Relaxed point defects in Cu2Al2Si5Se10 (C2)

Each is one defect in a periodic cell, named by the atoms that it adds and removes. Nearby atoms may have rearranged, and its site needn't be the most stable one. Unless it was free, the lattice is the bulk crystal's, which may come from another functional.

Si in place of one Cu atom (Al6Cu5Se30Si16, charge +3), loosely relaxed in r2SCAN+rVV10:
57
Lattice="0 -10.6641 0 8.0532 0 8.0945 -8.0728 -5.332 8.1123" pbc="T T T"
Si 1.378 -9.395 1.419
Se 0.02 -2.833 2.474
Se 2.54 -5.295 2.574
Se -0.081 -8 2.787
Al 1.274 -1.434 3.925
Si -1.371 -9.421 4.075
Cu 4.041 -9.246 4.09
Cu 3.967 -4.13 4.09
Cu -1.362 -3.94 4.065
Al -3.995 -12.091 4.21
Al 1.521 -6.62 4.258
Se -2.65 -7.975 5.364
Se 2.706 -2.564 5.445
Se 0.007 -10.614 5.496
Se -0.073 -5.361 5.522
Se 5.337 -0.07 5.467
Se -5.247 -5.298 5.579
Se 5.411 -5.278 5.591
Se 2.657 -8.131 5.666
Se -2.74 -2.829 5.654
Si -4.101 -9.387 6.706
Si -6.661 -6.714 6.714
Si 1.319 -3.932 6.667
Si -1.408 -12.074 6.827
Si 4.079 -6.696 6.789
Se 0.071 -13.245 8.078
Se -0.078 -8.09 8.141
Se 5.381 -8.091 8.078
Se -5.263 -7.981 8.057
Si 2.659 -5.285 8.115
Se 5.251 -2.594 8.137
Se -5.547 -13.315 8.179
Si -2.736 -10.637 8.179
Si 1.235 -6.699 9.428
Si 6.731 -1.423 9.392
Si -4.143 -12.047 9.522
Si -1.363 -9.295 9.612
Si 4.014 -3.937 9.561
Se 2.673 -8.122 10.548
Se -2.698 -13.437 10.609
Se 5.333 -10.62 10.727
Se 5.397 -5.366 10.715
Se -0.069 -5.274 10.651
Se 2.628 -13.241 10.795
Se -0.009 -10.738 10.771
Se -5.326 -5.384 10.767
Se -2.756 -7.969 10.85
Al 3.801 -6.622 11.975
Al -1.512 -12.018 12.148
Cu 1.293 -9.243 12.126
Al -1.231 -6.679 12.201
Cu 1.371 -4.134 12.165
Se 0.019 -13.293 13.51
Se 2.579 -10.711 13.571
Se -0.042 -8.113 13.722
Si -1.381 -14.623 14.734
Si -0.015 -5.314 16.157

Si in place of one Cu atom (Al6Cu5Se30Si16, charge -1), loosely relaxed in r2SCAN+rVV10:
57
Lattice="0 -10.6641 0 8.0532 0 8.0945 -8.0728 -5.332 8.1123" pbc="T T T"
Si 1.314 -9.388 1.53
Se 0.03 -2.859 2.257
Se 2.462 -5.35 2.561
Se -0.142 -8.291 3.017
Cu -1.253 -3.961 3.941
Al 0.858 -1.217 3.872
Al -3.546 -11.711 4.037
Cu 4.005 -9.266 4.036
Cu 3.838 -4.064 4.018
Si -1.076 -10.388 4.19
Al 1.403 -6.766 4.186
Se 2.472 -2.563 5.281
Se -5.257 -10.655 5.36
Se -2.65 -7.802 5.443
Se -2.494 -13.289 5.495
Se 5.346 -10.669 5.482
Se -0.078 -5.413 5.473
Se 5.343 -5.223 5.455
Se -5.292 -5.18 5.583
Se 2.705 -8.099 5.664
Se 0.436 -10.579 6.239
Si -3.996 -9.198 6.616
Si 1.28 -3.946 6.639
Si -6.627 -6.634 6.724
Si 4.081 -6.619 6.757
Si -1.217 -11.964 6.92
Se -5.381 -8.048 8.048
Se 5.324 -2.887 7.973
Si -2.753 -10.583 8.124
Se 5.474 -7.906 8.051
Si 2.649 -5.241 8.11
Se -5.577 -13.35 8.196
Se -0.114 -7.926 8.205
Se -0.119 -2.917 8.153
Si 6.641 -1.467 9.223
Si -4.19 -11.997 9.454
Si 1.251 -6.615 9.492
Si -1.399 -9.247 9.596
Si 4.019 -3.911 9.553
Se 5.217 -10.6 10.116
Se -2.739 -13.394 10.573
Se 2.699 -8.008 10.606
Se -0.013 -10.686 10.74
Se 5.372 -5.376 10.719
Se -0.051 -5.208 10.747
Se -5.369 -5.441 10.795
Se 2.821 -13.166 10.886
Se -2.777 -7.911 10.855
Al -1.534 -11.981 12.083
Cu 1.346 -9.244 12.123
Al 3.899 -6.606 12.147
Al -1.239 -6.651 12.227
Cu 1.396 -3.958 12.157
Se 0.003 -13.175 13.491
Se 0.002 -8.062 13.696
Si -1.341 -14.558 14.74
Si -0.011 -15.966 16.16

Si in place of one Cu atom (Al6Cu5Se30Si16, charge -3), loosely relaxed in r2SCAN+rVV10:
57
Lattice="0 -10.6641 0 8.0532 0 8.0945 -8.0728 -5.332 8.1123" pbc="T T T"
Si 1.382 -9.315 1.433
Se 0.037 -2.806 2.467
Se 0.008 -8.037 2.677
Se 2.67 -0.1 2.697
Al -3.978 -6.657 4.023
Al 1.472 -6.681 3.971
Cu -1.383 -3.86 4.05
Al 1.144 -1.385 4.041
Cu 3.954 -9.32 4.116
Al -3.853 -11.56 4.238
Se -2.156 -7.473 5.244
Si -2.977 -9.57 5.447
Se 0.084 -5.288 5.371
Se 2.766 -2.609 5.374
Se 5.321 -0.143 5.437
Se -2.746 -13.312 5.541
Se -0.034 -10.595 5.46
Se -5.272 -5.258 5.47
Se 5.468 -5.288 5.539
Se 2.637 -8.018 5.59
Si 1.404 -3.946 6.65
Si -1.31 -11.976 6.75
Si 4.088 -6.666 6.753
Si -4.599 -9.572 6.989
Si -2.776 -10.641 8.035
Se 5.404 -2.808 8.046
Se 0.054 -2.725 8.015
Se 5.307 -8.105 8.053
Si 2.708 -5.294 8.127
Se -5.186 -13.617 8.163
Se 0.098 -8.166 8.166
Se -5.577 -7.869 8.167
Si 6.71 -1.408 9.334
Si -3.958 -12.154 9.454
Si -1.384 -9.34 9.492
Si 1.376 -6.758 9.491
Si 4.008 -3.848 9.549
Se 5.509 -10.616 10.502
Se -5.351 -10.669 10.568
Se -0.011 -5.286 10.585
Se -2.635 -13.549 10.723
Se -0.03 -10.736 10.747
Se 2.785 -8.139 10.722
Se -2.715 -7.927 10.727
Se 5.386 -5.292 10.657
Se 2.737 -13.11 10.831
Al -1.469 -12.062 12.136
Cu -4.012 -9.447 12.113
Al -1.214 -6.662 12.12
Cu 1.393 -4.03 12.059
Cu 1.418 -9.439 12.237
Se -0.035 -13.387 13.523
Se -0.002 -8.038 13.617
Se 2.183 -11.08 13.828
Si -1.438 -14.69 14.76
Si 1.364 -6.584 14.764
Si -0.005 -15.955 16.148

Si in place of one Cu atom (Al6Cu5Se30Si16, charge -2, atomic moments summing to 0.4 μB), loosely relaxed in r2SCAN+rVV10:
57
Lattice="0 -10.6641 0 8.0532 0 8.0945 -8.0728 -5.332 8.1123" pbc="T T T"
Si 1.408 -9.316 1.438
Se 0.041 -2.769 2.456
Se 0.016 -8.051 2.669
Al 1.45 -6.703 4.011
Cu -1.355 -3.866 4.019
Al 1.153 -1.349 4.026
Cu 3.964 -9.312 4.116
Al -3.861 -11.681 4.208
Se -2.134 -7.461 5.15
Si -2.86 -9.591 5.298
Se 0.071 -5.273 5.388
Se 2.746 -2.561 5.395
Se -2.736 -13.372 5.542
Se -0.049 -10.584 5.485
Se -5.279 -5.29 5.517
Se 5.447 -5.282 5.543
Se 5.328 -0.114 5.459
Se 2.633 -8.047 5.609
Si 1.378 -3.906 6.649
Si -1.344 -11.994 6.734
Si 4.076 -6.669 6.748
Si -4.464 -9.559 6.852
Se 5.339 -8.078 8.046
Se 5.396 -2.793 8.04
Se 0.005 -2.709 8.04
Si -2.792 -10.692 8.121
Se -5.52 -7.985 8.146
Si 2.695 -5.264 8.116
Se -5.195 -13.572 8.16
Se 0.062 -8.143 8.191
Si 6.683 -1.392 9.344
Si -4.004 -12.149 9.521
Si -1.389 -9.34 9.533
Si 1.353 -6.728 9.489
Si 4.016 -3.854 9.541
Se 5.425 -10.619 10.497
Se -5.382 -10.666 10.625
Se -0.022 -5.281 10.618
Se 5.398 -5.287 10.646
Se -2.636 -13.535 10.723
Se -0.019 -10.736 10.749
Se 2.763 -8.115 10.692
Se 2.718 -13.153 10.835
Se -2.72 -7.926 10.758
Se -5.368 -5.435 10.796
Al -1.473 -12.044 12.142
Cu -4.038 -9.413 12.144
Al 4.047 -6.631 12.091
Cu 1.399 -4.058 12.099
Cu 1.405 -9.405 12.207
Al -1.221 -6.66 12.153
Se -0.023 -13.364 13.519
Se -0.014 -8.07 13.63
Se 2.25 -11.054 13.749
Si -1.405 -14.675 14.763
Si 1.376 -6.659 14.794
Si 0.014 -15.963 16.167

Si in place of one Al atom (Al5Cu6Se30Si16, charge +1), loosely relaxed in r2SCAN+rVV10:
57
Lattice="0 -10.6641 0 8.0532 0 8.0945 -8.0728 -5.332 8.1123" pbc="T T T"
Si 1.352 -9.277 1.462
Se 0.023 -2.736 2.513
Se -0.039 -7.924 2.684
Al 1.197 -1.328 4.04
Al -3.909 -12.007 4.077
Cu -1.348 -9.408 4.077
Al 1.466 -6.65 4.064
Cu 4.04 -4.078 4.104
Cu -1.351 -3.913 4.061
Se -2.676 -7.915 5.44
Se 2.714 -2.576 5.439
Se -0.024 -5.372 5.453
Se 0.054 -10.587 5.591
Se 2.654 -8.093 5.556
Se 5.44 -5.273 5.612
Se -5.307 -5.239 5.575
Se -2.728 -2.742 5.607
Si -4.071 -9.284 6.635
Si 1.314 -3.937 6.646
Si 4.051 -6.711 6.736
Si -6.677 -6.641 6.735
Si -1.305 -12.016 6.755
Se 5.284 -8.18 8.019
Se -5.513 -8.13 8.027
Se -5.391 -13.391 8.149
Si -2.716 -10.608 8.104
Si 8.049 -10.614 8.096
Se -0.027 -8.039 8.147
Si 2.671 -5.277 8.092
Se -0.034 -2.746 8.082
Se 5.369 -2.727 8.13
Si 1.301 -6.699 9.45
Si -4.101 -12.009 9.458
Si 6.654 -1.353 9.454
Si -1.328 -9.29 9.562
Si 4.042 -3.96 9.552
Se -2.662 -13.393 10.597
Se 5.312 -10.594 10.648
Se 2.718 -8.074 10.597
Se -5.412 -10.565 10.665
Se 5.396 -5.378 10.75
Se -0.092 -5.276 10.688
Se 2.637 -13.28 10.778
Se 0.001 -10.714 10.761
Se -5.377 -5.389 10.758
Se -2.683 -7.897 10.885
Cu -4.044 -14.586 12.119
Al -1.511 -11.991 12.142
Cu 1.335 -9.26 12.124
Al 3.898 -6.653 12.123
Si -1.204 -6.643 12.165
Cu 1.317 -4.069 12.171
Se 0.023 -13.231 13.532
Se 2.638 -10.71 13.533
Se -2.677 -5.407 13.46
Se -0.065 -8.032 13.602
Si -1.339 -14.611 14.735

Si in place of one Al atom (Al5Cu6Se30Si16, charge -1), relaxed in r2SCAN+rVV10:
57
Lattice="0 -10.6641 0 8.0532 0 8.0945 -8.0728 -5.332 8.1123" pbc="T T T"
Si 1.362 -9.328 1.472
Se 0.032 -2.742 2.499
Se -0.018 -7.966 2.703
Cu -1.331 -3.927 4.045
Al 1.215 -1.352 4.04
Al -3.911 -11.983 4.088
Cu -1.333 -9.461 4.063
Cu 4.009 -9.243 4.051
Al 1.489 -6.682 4.076
Se -2.629 -7.952 5.42
Se -0.022 -5.393 5.441
Se 2.716 -2.626 5.407
Se -5.404 -10.701 5.473
Se 5.349 -5.224 5.549
Se 0.064 -10.617 5.591
Se 2.652 -8.086 5.617
Se -5.247 -5.263 5.586
Se -2.714 -2.746 5.579
Si 1.319 -3.961 6.642
Si -4.025 -9.288 6.666
Si -6.7 -6.682 6.741
Si -1.316 -12.025 6.766
Si 4.053 -6.663 6.766
Si -2.688 -10.618 8.118
Se -5.346 -8.04 8.054
Se 5.374 -7.993 8.067
Si 2.634 -5.293 8.128
Se -0.038 -2.765 8.067
Se 5.38 -2.759 8.14
Se -5.361 -13.46 8.155
Se 0.001 -8.092 8.172
Si -4.101 -12.021 9.446
Si 6.659 -1.351 9.446
Si 1.244 -6.702 9.496
Si -1.424 -9.243 9.623
Si 4.023 -3.961 9.564
Se -2.685 -13.38 10.642
Se -5.488 -10.616 10.608
Se 5.297 -10.593 10.628
Se 2.71 -8.065 10.622
Se -0.013 -10.737 10.735
Se -0.147 -5.268 10.662
Se 2.649 -13.264 10.799
Se -2.666 -7.908 10.838
Se -5.349 -5.408 10.786
Se 5.39 -5.381 10.755
Cu -4.049 -9.397 12.053
Cu 1.335 -9.311 12.119
Al 3.916 -6.679 12.143
Al -1.503 -11.944 12.156
Cu 1.293 -4.067 12.203
Si -0.409 -5.787 12.978
Se -2.689 -5.354 13.514
Se 0.009 -13.143 13.582
Se -0.048 -8.031 13.569
Si -1.358 -14.599 14.772
Si -0.026 -15.956 16.188

Si in place of one Se atom (Al6Cu6Se29Si16, charge +2), loosely relaxed in r2SCAN+rVV10:
57
Lattice="0 -10.6641 0 8.0532 0 8.0945 -8.0728 -5.332 8.1123" pbc="T T T"
Si 1.418 -9.31 1.438
Se 0.128 -3.025 2.204
Se 0.071 -7.953 2.739
Se -2.613 -5.187 2.775
Se -2.45 -10.933 2.971
Al 1.386 -1.517 3.674
Cu -1.369 -9.148 4.106
Cu -1.243 -3.386 4.124
Al 1.52 -6.616 4.156
Al -4.098 -12.242 4.306
Si -0.736 -11.496 4.646
Se -0.019 -5.227 5.414
Se 2.751 -2.507 5.375
Se 5.356 -0.032 5.439
Se -5.426 -10.666 5.489
Se 2.66 -8.088 5.624
Se -2.644 -7.835 5.552
Se -5.371 -5.255 5.556
Se 5.462 -5.273 5.656
Se -2.864 -3.014 5.813
Si 1.36 -3.855 6.625
Si -4.055 -9.269 6.696
Si -1.503 -12.035 6.785
Si 4.082 -6.704 6.796
Se 0.127 -13.101 7.995
Se 0.067 -8.149 8.121
Se 5.351 -8.113 8.121
Se -5.387 -8.012 8.061
Si 2.673 -5.261 8.101
Se 5.18 -2.558 8.12
Se -5.459 -13.269 8.151
Si -2.737 -10.576 8.171
Si 6.761 -1.481 9.328
Si 1.294 -6.693 9.43
Si -4.1 -11.993 9.512
Si -1.297 -9.283 9.581
Si 4.012 -3.931 9.584
Se -2.648 -13.385 10.603
Se 2.783 -8.03 10.6
Se -5.209 -5.375 10.646
Se -0.09 -5.259 10.565
Se -5.4 -10.565 10.73
Se 2.565 -13.236 10.765
Se 0.027 -10.71 10.79
Se -2.697 -7.94 10.798
Cu 1.362 -9.205 12.111
Al 3.919 -6.606 12.134
Cu 1.262 -4.09 12.132
Cu -4.023 -14.551 12.163
Al -1.493 -11.976 12.162
Cu -3.964 -9.405 12.238
Al -1.21 -6.634 12.167
Se 0.013 -13.258 13.542
Se -0.048 -8.09 13.673
Si -1.389 -14.6 14.758
Si 1.344 -6.691 14.818
Si -0.005 -15.923 16.186

Si in place of one Se atom (Al6Cu6Se29Si16, charge -2), relaxed in r2SCAN+rVV10:
57
Lattice="0 -10.6641 0 8.0532 0 8.0945 -8.0728 -5.332 8.1123" pbc="T T T"
Si 1.367 -9.31 1.461
Se 0.064 -2.67 2.551
Se -0.051 -7.98 2.67
Cu 4.011 -4.086 4.045
Cu -1.357 -3.88 4.031
Al -3.83 -12.029 4.089
Al 1.431 -6.701 4.062
Cu -1.212 -9.648 4.168
Al 1.019 -1.1 4.215
Se -2.666 -7.953 5.342
Se -5.372 -10.717 5.413
Se -0.038 -5.392 5.417
Se 2.666 -2.605 5.373
Se 5.334 -0.049 5.419
Se 2.647 -8.099 5.586
Se 5.432 -5.252 5.559
Se -5.329 -5.237 5.601
Se -2.72 -2.758 5.62
Si 0.182 -10.296 5.844
Si -1.152 -11.913 6.625
Si -4.003 -9.304 6.617
Si 1.311 -3.943 6.628
Si 4.053 -6.679 6.724
Si -6.681 -6.688 6.752
Si -2.659 -10.681 8.044
Se -5.39 -8.095 8.032
Se 5.334 -8.083 8.033
Se -0.114 -2.884 8.037
Se -5.389 -13.409 8.144
Si 8.049 -10.631 8.092
Se 0.052 -8.101 8.124
Si 2.663 -5.275 8.079
Se 5.378 -2.742 8.132
Si -4.107 -11.982 9.426
Si -1.342 -9.325 9.508
Si 1.258 -6.646 9.454
Si 4.026 -3.954 9.541
Si 6.674 -1.371 9.466
Se -2.696 -13.384 10.602
Se 5.331 -10.587 10.63
Se 2.69 -8.023 10.616
Se -5.47 -10.612 10.659
Se 5.379 -5.369 10.747
Se -0.078 -5.229 10.68
Se 2.662 -13.246 10.777
Se 0.01 -10.729 10.751
Se -2.709 -7.956 10.767
Se -5.393 -5.423 10.752
Cu -4.085 -14.603 12.109
Al -1.507 -11.989 12.117
Cu 1.339 -9.269 12.129
Al 3.881 -6.635 12.143
Al -1.234 -6.675 12.168
Cu 1.344 -4.045 12.17
Se -0.007 -13.238 13.532
Se -0.035 -8.083 13.676
Si -1.378 -14.634 14.739

Si in place of one Se atom (Al6Cu6Se29Si16, charge +1, atomic moments summing to 0.6 μB), relaxed in r2SCAN+rVV10:
57
Lattice="0 -10.6641 0 8.0532 0 8.0945 -8.0728 -5.332 8.1123" pbc="T T T"
Si 1.406 -9.313 1.421
Si -1.278 -1.477 1.368
Se 0.106 -2.996 2.346
Se 0.067 -7.807 2.594
Se -2.298 -10.829 3.078
Al 1.269 -1.44 3.79
Al 1.542 -6.602 4.095
Cu -1.328 -3.85 4.067
Al -3.949 -12.21 4.261
Cu -1.145 -8.691 4.344
Si -0.564 -10.861 4.812
Se -5.379 -10.689 5.444
Se 2.738 -2.524 5.36
Se 5.35 -0.067 5.418
Se 0.014 -5.323 5.456
Se 2.651 -8.097 5.571
Se 5.448 -5.279 5.641
Se -5.426 -5.249 5.563
Se -2.75 -7.699 5.661
Se -2.818 -3.004 5.752
Si 1.36 -3.866 6.618
Si -1.46 -12.029 6.651
Si -4.077 -9.289 6.708
Si 4.063 -6.719 6.767
Se 0.113 -13.11 7.949
Se -5.418 -13.34 8.127
Si -2.715 -10.633 8.12
Si 8.04 -10.626 8.097
Se 0.067 -8.177 8.123
Se 5.301 -8.154 8.094
Se -5.471 -8.1 8.073
Si 2.669 -5.269 8.081
Se 5.226 -2.559 8.194
Si 1.295 -6.706 9.418
Si -4.086 -12.025 9.476
Si -1.314 -9.328 9.559
Si 4.003 -3.955 9.578
Se -0.091 -5.266 10.547
Se -2.652 -13.412 10.603
Se 2.734 -8.074 10.604
Se -5.359 -10.554 10.681
Se -5.27 -5.394 10.658
Se 2.62 -13.234 10.798
Se 0.014 -10.742 10.789
Se -2.699 -7.948 10.758
Se 5.372 -5.354 10.771
Cu -4.038 -14.597 12.141
Cu 1.336 -9.251 12.127
Al -1.213 -6.654 12.139
Al 3.837 -6.618 12.131
Cu 1.247 -4.081 12.113
Al -1.51 -12 12.16
Cu -3.96 -9.397 12.214
Se -0.008 -13.272 13.549
Se -0.069 -8.101 13.66
Si -1.406 -14.637 14.755
Si 1.321 -6.716 14.834

Si in place of one Se atom (Al6Cu6Se29Si16, charge -1, atomic moments summing to 0.4 μB), loosely relaxed in r2SCAN+rVV10:
57
Lattice="0 -10.6641 0 8.0532 0 8.0945 -8.0728 -5.332 8.1123" pbc="T T T"
Si -0.001 -10.628 0.008
Si 1.376 -9.289 1.448
Si -1.37 -1.363 1.385
Se 0.072 -2.753 2.488
Se -0.033 -7.868 2.59
Cu -1.352 -3.867 4.031
Al -3.853 -12.029 4.096
Cu -1.301 -9.28 4.092
Al 1.444 -6.674 4.067
Al 1.22 -1.286 4.076
Se -5.363 -10.697 5.425
Se -2.7 -7.839 5.432
Se -0.03 -5.364 5.43
Se 2.755 -2.615 5.424
Se 5.35 -0.051 5.417
Si -0.055 -10.511 5.452
Se 2.625 -8.113 5.571
Se 5.453 -5.293 5.621
Se -5.367 -5.236 5.596
Se -2.73 -2.769 5.632
Si -4.022 -9.277 6.642
Si 1.322 -3.936 6.638
Si -1.22 -11.98 6.712
Si 4.038 -6.714 6.74
Si -6.687 -6.7 6.768
Se 5.298 -8.13 8.049
Se -5.378 -13.382 8.135
Si -2.682 -10.66 8.08
Se -5.407 -8.102 8.068
Se 0.025 -8.129 8.121
Si 2.661 -5.283 8.084
Se -0.028 -2.798 8.088
Se 5.346 -2.7 8.15
Si 1.272 -6.69 9.432
Si -4.1 -11.996 9.455
Si -1.346 -9.324 9.542
Si 4.018 -3.947 9.553
Se -2.674 -13.389 10.616
Se 2.701 -8.051 10.609
Se -0.079 -5.27 10.631
Se -5.42 -10.591 10.691
Se 5.356 -10.588 10.676
Se -5.332 -5.41 10.697
Se 2.643 -13.248 10.788
Se 0.008 -10.725 10.773
Se -2.715 -7.96 10.789
Se 5.366 -5.365 10.757
Cu -4.069 -14.606 12.117
Al -1.496 -11.998 12.146
Cu 1.336 -9.258 12.137
Al 3.846 -6.617 12.135
Cu 1.311 -4.07 12.148
Cu -3.99 -9.448 12.208
Al -1.222 -6.679 12.17
Se 0.005 -13.259 13.543
Se -0.041 -8.087 13.689
Si -1.379 -14.637 14.752

Se in place of one Cu atom (Al6Cu5Se31Si15, charge +1), relaxed in r2SCAN+rVV10:
57
Lattice="0 -10.6641 0 8.0532 0 8.0945 -8.0728 -5.332 8.1123" pbc="T T T"
Si 1.338 -9.272 1.487
Se 0.141 -2.66 2.352
Se -0.024 -7.933 2.748
Se -1.807 -3.494 3.747
Al -3.866 -12.067 4.081
Cu -1.363 -9.411 4.075
Cu 4.054 -4.094 4.078
Al 1.271 -1.314 4.071
Al 1.511 -6.706 4.159
Se -2.655 -7.921 5.447
Se 2.734 -2.602 5.432
Se 5.379 -0.051 5.451
Se 0.01 -10.637 5.572
Se 2.72 -8.169 5.595
Se 0.043 -5.495 5.572
Se -5.319 -5.258 5.574
Se 5.447 -5.285 5.585
Se -2.932 -13.343 5.944
Si -4.042 -9.321 6.639
Si 1.336 -3.987 6.626
Si 4.084 -6.725 6.733
Si -6.663 -6.695 6.762
Si -1.257 -12.017 6.878
Se -5.37 -8.08 8.066
Se -0.018 -8.087 8.135
Se 5.387 -8.08 8.059
Si 2.663 -5.311 8.052
Se 0.043 -2.763 8.103
Se 5.397 -2.763 8.111
Se -5.44 -13.345 8.185
Si -2.695 -10.604 8.155
Si 1.261 -6.68 9.423
Si 6.64 -1.278 9.356
Si -4.098 -12.002 9.495
Si 3.964 -3.936 9.472
Si -1.336 -9.27 9.596
Se -2.639 -13.406 10.578
Se 2.724 -8.072 10.55
Se 5.312 -5.479 10.635
Se -0.079 -5.271 10.627
Se -5.444 -10.61 10.711
Se 5.316 -10.613 10.65
Se 2.642 -13.299 10.796
Se 0.029 -10.705 10.761
Se -2.728 -7.925 10.82
Se -5.358 -5.384 10.755
Cu -3.975 -14.602 12.121
Al -1.479 -11.99 12.121
Cu 1.358 -9.224 12.125
Al -1.205 -6.671 12.191
Al 3.823 -6.745 12.183
Cu 1.299 -4.109 12.159
Se 0.041 -13.233 13.512
Se 2.664 -10.698 13.492
Se -0.013 -8.086 13.697
Si -1.342 -14.595 14.718
Si 0.009 -15.908 16.171

Se in place of one Cu atom (Al6Cu5Se31Si15, charge +3), loosely relaxed in r2SCAN+rVV10:
57
Lattice="0 -10.6641 0 8.0532 0 8.0945 -8.0728 -5.332 8.1123" pbc="T T T"
Si 1.354 -9.283 1.434
Se 0.176 -2.639 2.394
Se -0.031 -7.925 2.672
Al -3.982 -11.93 4.032
Al 1.559 -6.73 4.002
Se -1.373 -3.919 4.015
Cu -1.333 -9.399 4.055
Cu 4.031 -9.257 4.052
Al 1.291 -1.253 4.093
Se -2.659 -7.935 5.44
Se 2.743 -2.601 5.435
Se -5.426 -10.706 5.483
Se 5.329 -0.053 5.465
Se 0.038 -10.574 5.59
Se 2.64 -8.097 5.611
Se 0.084 -5.541 5.601
Se 5.442 -5.253 5.572
Se -5.327 -5.241 5.588
Se -2.859 -13.33 5.717
Si -4.047 -9.288 6.674
Si 4.093 -6.689 6.724
Si 1.371 -3.91 6.691
Si -1.261 -11.977 6.825
Si -6.68 -6.683 6.752
Se -5.402 -13.349 8.139
Si -2.705 -10.602 8.145
Se 0.023 -8.096 8.135
Se 5.331 -8.086 8.055
Se -5.378 -8.036 8.077
Si 2.676 -5.331 8.098
Se -0.048 -2.774 8.09
Se 5.429 -2.804 8.127
Si 6.62 -1.306 9.383
Si -4.093 -12.009 9.475
Si 1.257 -6.69 9.462
Si 3.981 -3.919 9.51
Si -1.331 -9.273 9.585
Se -2.678 -13.398 10.622
Se -5.442 -10.562 10.644
Se 5.32 -10.582 10.631
Se 2.71 -8.099 10.588
Se 5.253 -5.573 10.61
Se -0.084 -5.253 10.621
Se 0.034 -10.727 10.732
Se -5.346 -5.377 10.737
Se 2.623 -13.287 10.792
Se -2.732 -7.921 10.787
Al -1.475 -11.987 12.138
Cu 1.312 -9.267 12.144
Cu -4.021 -9.418 12.163
Al 3.787 -6.753 12.217
Al -1.239 -6.645 12.179
Cu 1.289 -4.105 12.169
Se 0.026 -13.245 13.535
Se -0.039 -8.065 13.688
Si -1.38 -14.601 14.726
Si -0.012 -15.93 16.174

Se in place of one Cu atom (Al6Cu5Se31Si15, charge -1), loosely relaxed in r2SCAN+rVV10:
57
Lattice="0 -10.6641 0 8.0532 0 8.0945 -8.0728 -5.332 8.1123" pbc="T T T"
Si 1.295 -9.321 1.522
Se 0.127 -2.753 1.938
Se 2.568 -5.293 2.62
Se -0.051 -7.943 2.767
Se 2.502 -0.119 2.785
Cu 3.979 -9.33 4
Se -1.349 -2.911 4.049
Al 0.772 -1.499 4.017
Al -3.478 -12.16 4.092
Cu -1.348 -9.507 4.078
Cu 3.987 -4.073 4.076
Al 1.441 -6.708 4.205
Se -5.204 -10.776 5.314
Se 2.515 -2.623 5.297
Se -2.648 -7.933 5.357
Se 5.385 -0.032 5.431
Se -5.245 -5.304 5.512
Se 5.415 -5.263 5.549
Se 2.716 -8.145 5.629
Se -0.036 -5.533 5.642
Se 0.007 -10.595 5.696
Se -2.825 -13.41 6.156
Si -3.997 -9.323 6.584
Si -6.61 -6.682 6.714
Si 1.293 -4.002 6.66
Si 4.081 -6.69 6.756
Si -1.253 -11.974 7.028
Se -5.311 -8.081 8.01
Se 5.462 -8.02 8.031
Se 5.178 -2.677 8.015
Si 2.674 -5.277 8.096
Se -5.484 -13.397 8.205
Si -2.735 -10.572 8.212
Se -0.119 -8.021 8.169
Se 0.158 -2.692 8.203
Si 6.614 -1.309 9.18
Si 1.272 -6.69 9.435
Si -4.166 -12.007 9.499
Si 4.059 -4.007 9.545
Si -1.4 -9.232 9.64
Se 5.372 -10.591 10.536
Se 2.658 -8.14 10.546
Se -2.73 -13.433 10.594
Se 5.395 -5.532 10.566
Se -0.034 -5.265 10.674
Se -0.033 -10.701 10.765
Se 2.838 -13.303 10.919
Se -2.76 -7.877 10.879
Al 3.917 -6.712 11.997
Al -1.536 -12.003 12.097
Cu 1.386 -9.322 12.168
Al -1.181 -6.671 12.22
Cu 1.377 -4.078 12.165
Se 0.042 -13.203 13.447
Se 0.022 -8.11 13.702
Si -1.322 -14.564 14.673
Si 0.013 -15.901 16.098

Se in place of one Cu atom (Al6Cu5Se31Si15, charge -3), relaxed in r2SCAN+rVV10:
57
Lattice="0 -10.6641 0 8.0532 0 8.0945 -8.0728 -5.332 8.1123" pbc="T T T"
Si -0.051 -10.594 0.058
Si 1.345 -9.221 1.476
Se 0.061 -2.771 2.341
Se 0.047 -7.668 2.504
Se 2.538 -10.668 2.801
Se -2.656 -5.396 2.794
Se -1.302 -10.585 3.374
Al -3.557 -11.645 3.706
Al 1.481 -6.58 4.014
Cu -1.237 -3.819 4.03
Al 0.725 -1.169 4.048
Cu 4.01 -9.266 4.067
Cu 3.994 -3.979 4.135
Al -4.106 -6.684 4.158
Se -5.215 -10.694 5.287
Se -0.008 -5.37 5.439
Se 2.535 -2.543 5.357
Se -2.643 -13.189 5.469
Se 5.342 -10.681 5.509
Se -2.595 -7.963 5.463
Se 5.43 -5.224 5.545
Se 2.66 -7.994 5.562
Se -5.301 -5.312 5.711
Se 0.402 -10.649 6.202
Si -4.008 -9.274 6.63
Si 1.314 -3.934 6.671
Si -6.716 -6.69 6.844
Si 4.061 -6.622 6.751
Si -1.23 -12.006 6.867
Si -2.686 -10.611 8.137
Se -5.472 -8.198 8.074
Se 5.376 -7.951 8.063
Si 2.671 -5.255 8.139
Se -0.212 -3.005 8.132
Se -5.213 -13.493 8.168
Se -0.057 -7.952 8.222
Se 5.537 -3.077 8.172
Si -4.057 -11.998 9.479
Se 4.301 -10.881 9.493
Si 1.281 -6.615 9.52
Si 6.454 -1.173 9.495
Si -1.366 -9.249 9.609
Si 4.067 -4.001 9.606
Se -2.656 -13.396 10.67
Se -5.345 -10.525 10.65
Se 2.712 -7.993 10.651
Se 0.019 -10.677 10.78
Se -2.74 -7.865 10.837
Se -0.05 -5.221 10.768
Se 2.772 -2.714 10.979
Al -1.465 -11.977 12.159
Cu 1.369 -9.226 12.183
Al -1.236 -6.639 12.252
Cu 1.387 -4.113 12.296
Se 0.047 -13.208 13.566
Se -0.042 -8.079 13.718
Si -1.355 -14.568 14.787
